Relaxed structures: Pm-3m TmTl(110) on I4/mmm Ba4As2O(001)

4 cells of TmTl(110) on 3 of Ba4As2O(001), with [001] along [1-10]; the film is strained by +3.9% and −2.0% in the plane and +0.2% along its normal. The learned potential PET-MAD placed the film on the substrate, for up to three pairs of terminations. DFT then relaxed up to 6 Å on each side of the interface, with the rest of the substrate held and the rest of the film rigid, and the same atoms of each slab alone.

The interface (18 As, 36 Ba, 9 O, 20 Tl and 20 Tm atoms), relaxed in r2SCAN+rVV10:
103
Lattice="5.1361 5.1361 0 -10.2722 5.1361 0 0 0 50.4" pbc="T T F"
Ba 0.001 0.014 6.639
Ba -5.135 5.15 6.639
Ba 0.001 5.15 6.639
As -2.571 2.566 7.371
As 2.565 2.566 7.371
As -2.571 7.702 7.371
O 0.003 0.004 9.203
O -5.133 5.14 9.203
O 0.003 5.14 9.203
Ba -5.139 2.574 9.618
Ba -0.003 2.574 9.618
Ba -7.707 5.139 9.614
Ba -2.571 5.139 9.614
Ba 2.565 5.139 9.614
Ba -5.139 7.71 9.618
As -2.568 2.568 12.108
As 2.568 2.568 12.108
As -2.568 7.704 12.108
Ba 0 0 12.787
Ba -5.136 5.136 12.787
Ba 0 5.136 12.787
Ba -2.568 2.568 15.368
Ba 2.568 2.568 15.368
Ba -2.568 7.704 15.368
As 0 0 16.047
As -5.136 5.136 16.047
As 0 5.136 16.047
Ba -5.136 2.568 18.388
O -2.568 2.568 18.388
Ba 0 2.568 18.388
O 2.568 2.568 18.388
Ba -7.704 5.136 18.388
Ba -2.568 5.136 18.388
Ba 2.568 5.136 18.388
Ba -5.136 7.704 18.388
O -2.568 7.704 18.388
As 0 0 20.729
As -5.136 5.136 20.729
As 0 5.136 20.729
Ba -2.568 2.568 21.408
Ba 2.568 2.568 21.408
Ba -2.568 7.704 21.408
Ba 0 0 23.99
Ba -5.136 5.136 23.99
Ba 0 5.136 23.99
As -2.568 2.568 24.668
As 2.568 2.568 24.668
As -2.568 7.704 24.668
O -0.026 0.023 26.89
O -5.124 5.123 26.898
Ba -2.567 5.148 26.944
Ba 0.036 2.563 27.042
Ba 2.571 5.115 27.023
Ba -0.019 7.702 26.95
Ba -7.716 5.144 27.076
Ba -5.151 7.713 27.086
O 0.005 5.128 27.179
As -2.589 2.579 29.338
As -2.603 7.737 29.262
As -7.559 7.542 29.545
Ba -5.003 5.002 29.917
Ba -0.063 5.197 30
Ba -0.216 0.211 30.098
Tm -3.136 8.268 31.906
Tm -2.609 2.605 32.184
Tm -6.85 6.852 32.411
Tl 0.415 2.402 32.735
Tl 2.742 4.719 32.744
Tl -5.569 3.356 32.98
Tl -3.337 5.557 32.972
Tm -0.213 5.357 33.394
Tm -0.222 0.242 34.967
Tl -7.43 5.012 35.237
Tl -4.989 7.441 35.224
Tm 2.204 2.954 35.547
Tl -1.039 3.415 35.567
Tm -4.203 4.221 35.628
Tl 1.731 6.194 35.568
Tm -1.865 7.021 35.646
Tl 0.814 1.779 38.129
Tm -2.396 2.421 38.129
Tl -5.606 3.063 38.129
Tl 3.382 4.347 38.129
Tm 0.172 4.989 38.129
Tl -3.038 5.631 38.129
Tm -6.248 6.273 38.129
Tm -3.68 8.841 38.129
Tm -0.468 0.491 40.816
Tm 2.1 3.059 40.816
Tl -1.107 3.704 40.815
Tm -4.32 4.343 40.816
Tl -7.527 4.988 40.815
Tl 1.462 6.272 40.815
Tm -1.752 6.911 40.816
Tl -4.959 7.556 40.815
Tm -2.388 2.4 43.498
Tm 0.18 4.968 43.498
Tm -6.24 6.252 43.498
Tm -3.672 8.82 43.498
Tl 0.829 1.753 43.663
Tl -5.591 3.037 43.663
Tl 3.397 4.321 43.663
Tl -3.023 5.605 43.663

The strained slab of Pm-3m TmTl(110) alone (20 Tl and 20 Tm atoms), relaxed in r2SCAN+rVV10:
40
Lattice="5.1361 5.1361 0 -10.2722 5.1361 0 0 0 25.6" pbc="T T F"
Tl -5.105 2.582 7.308
Tl -2.538 5.15 7.309
Tl -8.958 6.434 7.309
Tl -6.39 9.002 7.309
Tm -1.925 1.964 7.486
Tm 0.641 4.534 7.486
Tm -5.778 5.817 7.486
Tm -3.21 8.385 7.485
Tm -0.268 0.275 10.144
Tm 2.3 2.843 10.144
Tl -0.905 3.494 10.119
Tm -4.12 4.127 10.144
Tl -7.325 4.778 10.119
Tl 1.663 6.062 10.119
Tm -1.552 6.695 10.143
Tl -4.756 7.346 10.119
Tl 0.805 1.77 12.766
Tm -2.405 2.412 12.766
Tl -5.615 3.054 12.766
Tl 3.374 4.338 12.766
Tm 0.163 4.98 12.766
Tl -3.047 5.622 12.766
Tm -6.257 6.264 12.766
Tm -3.689 8.832 12.766
Tm -0.477 0.482 15.453
Tm 2.091 3.05 15.453
Tl -1.116 3.695 15.452
Tm -4.329 4.334 15.453
Tl -7.536 4.979 15.452
Tl 1.453 6.263 15.452
Tm -1.761 6.902 15.453
Tl -4.968 7.547 15.452
Tm -2.397 2.392 18.135
Tm 0.171 4.96 18.135
Tm -6.249 6.244 18.135
Tm -3.681 8.812 18.135
Tl 0.82 1.745 18.3
Tl -5.6 3.029 18.3
Tl 3.388 4.313 18.3
Tl -3.032 5.597 18.3
